Relaxed structures: Cu4P3S4

Biaxial strain was applied to Cu4P3S4 in the (001) plane. Positive strain is tensile. The atoms and the rest of the lattice relaxed, so that the only stress is the imposed one.

Cu4P3S4 (P-1), relaxed in PBEsol (VASP):
{"group": "P-1", "cell": {"a": 6.27, "b": 6.786, "c": 10.056, "alpha": 73.64, "beta": 73.4, "gamma": 77.31}, "sites": [["Cu", "2i", 0.1083, 0.0655, 0.0775], ["Cu", "2i", 0.1191, 0.5179, 0.2683], ["Cu", "2i", 0.3312, 0.7816, 0.6785], ["Cu", "2i", 0.3521, 0.1136, 0.2454], ["P", "2i", 0.1079, 0.0257, 0.5651], ["P", "2i", 0.1559, 0.3883, 0.9677], ["P", "2i", 0.3271, 0.5633, 0.0458], ["S", "2i", 0.1642, 0.8481, 0.2858], ["S", "2i", 0.2416, 0.459, 0.7461], ["S", "2i", 0.2782, 0.2744, 0.4282], ["S", "2i", 0.3017, 0.865, 0.9051]]}

Cu4P3S4 (P-1), -0.8% biaxial strain in the (001) plane, relaxed in r2SCAN (VASP):
{"group": "P-1", "cell": {"a": 6.286, "b": 6.802, "c": 10.264, "alpha": 73.22, "beta": 73.12, "gamma": 77.15}, "sites": [["Cu", "2i", 0.1156, 0.0692, 0.0803], ["Cu", "2i", 0.1229, 0.5237, 0.263], ["Cu", "2i", 0.3344, 0.7769, 0.6644], ["Cu", "2i", 0.3741, 0.0977, 0.2526], ["P", "2i", 0.1062, 0.0275, 0.5633], ["P", "2i", 0.1575, 0.3918, 0.969], ["P", "2i", 0.328, 0.5668, 0.0429], ["S", "2i", 0.1628, 0.8506, 0.2887], ["S", "2i", 0.2405, 0.4548, 0.752], ["S", "2i", 0.2735, 0.275, 0.4254], ["S", "2i", 0.2989, 0.8693, 0.9102]]}

Cu4P3S4 (P-1), -0.8% biaxial strain in the (001) plane, relaxed in PBEsol (VASP):
{"group": "P-1", "cell": {"a": 6.221, "b": 6.733, "c": 10.09, "alpha": 73.85, "beta": 73.73, "gamma": 77.32}, "sites": [["Cu", "2i", 0.1061, 0.0641, 0.0799], ["Cu", "2i", 0.1197, 0.518, 0.2677], ["Cu", "2i", 0.3312, 0.7795, 0.6791], ["Cu", "2i", 0.3501, 0.1189, 0.245], ["P", "2i", 0.1081, 0.0259, 0.5653], ["P", "2i", 0.1562, 0.387, 0.9688], ["P", "2i", 0.3274, 0.5642, 0.0463], ["S", "2i", 0.1663, 0.8474, 0.287], ["S", "2i", 0.2433, 0.4546, 0.7484], ["S", "2i", 0.2779, 0.2765, 0.4297], ["S", "2i", 0.3022, 0.8666, 0.9053]]}

Cu4P3S4 (P-1), -1.6% biaxial strain in the (001) plane, relaxed in r2SCAN (VASP):
{"group": "P-1", "cell": {"a": 6.235, "b": 6.747, "c": 10.323, "alpha": 73.39, "beta": 73.35, "gamma": 77.15}, "sites": [["Cu", "2i", 0.112, 0.0682, 0.0837], ["Cu", "2i", 0.1238, 0.5238, 0.2616], ["Cu", "2i", 0.3354, 0.7726, 0.6619], ["Cu", "2i", 0.3755, 0.1025, 0.253], ["P", "2i", 0.1062, 0.0275, 0.5633], ["P", "2i", 0.1578, 0.3906, 0.9703], ["P", "2i", 0.3283, 0.5681, 0.0431], ["S", "2i", 0.1648, 0.8507, 0.2898], ["S", "2i", 0.2421, 0.4496, 0.7548], ["S", "2i", 0.272, 0.2781, 0.4267], ["S", "2i", 0.2991, 0.8719, 0.9115]]}

Cu4P3S4 (P-1), -1.6% biaxial strain in the (001) plane, relaxed in PBEsol (VASP):
{"group": "P-1", "cell": {"a": 6.17, "b": 6.678, "c": 10.128, "alpha": 74.05, "beta": 74.06, "gamma": 77.33}, "sites": [["Cu", "2i", 0.1035, 0.0625, 0.0827], ["Cu", "2i", 0.1201, 0.5178, 0.2669], ["Cu", "2i", 0.3311, 0.7773, 0.6797], ["Cu", "2i", 0.3483, 0.1236, 0.2448], ["P", "2i", 0.1082, 0.0261, 0.5654], ["P", "2i", 0.1567, 0.3856, 0.97], ["P", "2i", 0.3278, 0.5654, 0.0467], ["S", "2i", 0.1684, 0.8465, 0.2884], ["S", "2i", 0.2454, 0.4499, 0.7511], ["S", "2i", 0.2775, 0.2787, 0.431], ["S", "2i", 0.3029, 0.8685, 0.9054]]}

Cu4P3S4 (P-1), -2.4% biaxial strain in the (001) plane, relaxed in r2SCAN (VASP):
{"group": "P-1", "cell": {"a": 6.184, "b": 6.692, "c": 10.381, "alpha": 73.57, "beta": 73.55, "gamma": 77.15}, "sites": [["Cu", "2i", 0.1072, 0.0674, 0.0859], ["Cu", "2i", 0.1246, 0.5248, 0.2603], ["Cu", "2i", 0.3378, 0.769, 0.6587], ["Cu", "2i", 0.3738, 0.1093, 0.2527], ["P", "2i", 0.1066, 0.0274, 0.5632], ["P", "2i", 0.1582, 0.3895, 0.9711], ["P", "2i", 0.3285, 0.5691, 0.0432], ["S", "2i", 0.1658, 0.8521, 0.2902], ["S", "2i", 0.2435, 0.4454, 0.7572], ["S", "2i", 0.2702, 0.2817, 0.428], ["S", "2i", 0.3004, 0.8739, 0.9124]]}

Cu4P3S4 (P-1), -2.4% biaxial strain in the (001) plane, relaxed in PBEsol (VASP):
{"group": "P-1", "cell": {"a": 6.12, "b": 6.624, "c": 10.168, "alpha": 74.2, "beta": 74.4, "gamma": 77.33}, "sites": [["Cu", "2i", 0.1021, 0.0611, 0.0859], ["Cu", "2i", 0.1199, 0.5185, 0.266], ["Cu", "2i", 0.331, 0.7749, 0.6802], ["Cu", "2i", 0.3462, 0.1289, 0.2443], ["P", "2i", 0.1084, 0.0265, 0.5655], ["P", "2i", 0.1572, 0.3843, 0.9714], ["P", "2i", 0.3283, 0.567, 0.047], ["S", "2i", 0.1712, 0.8453, 0.2903], ["S", "2i", 0.2475, 0.4449, 0.7539], ["S", "2i", 0.277, 0.2812, 0.432], ["S", "2i", 0.3033, 0.8707, 0.9053]]}

Cu4P3S4 (P-1), -2.4% biaxial strain in the (001) plane, other dimensions held, relaxed in r2SCAN (VASP):
{"group": "P-1", "cell": {"a": 6.184, "b": 6.693, "c": 10.167, "alpha": 73.42, "beta": 73.32, "gamma": 77.15}, "sites": [["Cu", "2i", 0.1115, 0.0659, 0.0841], ["Cu", "2i", 0.1219, 0.5225, 0.2644], ["Cu", "2i", 0.3344, 0.7722, 0.6645], ["Cu", "2i", 0.3678, 0.1103, 0.2527], ["P", "2i", 0.105, 0.0277, 0.5647], ["P", "2i", 0.1583, 0.3889, 0.9699], ["P", "2i", 0.3277, 0.5675, 0.0436], ["S", "2i", 0.1714, 0.8474, 0.2904], ["S", "2i", 0.2461, 0.4452, 0.7518], ["S", "2i", 0.2726, 0.2811, 0.4315], ["S", "2i", 0.2989, 0.8717, 0.9083]]}

Cu4P3S4 (P-1), -2.4% biaxial strain in the (001) plane, other dimensions held, relaxed in PBEsol (VASP):
{"group": "P-1", "cell": {"a": 6.12, "b": 6.625, "c": 10.027, "alpha": 73.98, "beta": 73.76, "gamma": 77.32}, "sites": [["Cu", "2i", 0.1039, 0.0605, 0.0836], ["Cu", "2i", 0.1143, 0.5195, 0.2694], ["Cu", "2i", 0.3335, 0.7751, 0.6781], ["Cu", "2i", 0.3418, 0.1331, 0.2434], ["P", "2i", 0.1074, 0.0258, 0.5662], ["P", "2i", 0.1576, 0.3843, 0.9702], ["P", "2i", 0.3271, 0.5654, 0.0475], ["S", "2i", 0.1749, 0.8447, 0.2893], ["S", "2i", 0.2521, 0.444, 0.7492], ["S", "2i", 0.276, 0.2831, 0.4345], ["S", "2i", 0.3028, 0.8695, 0.9037]]}
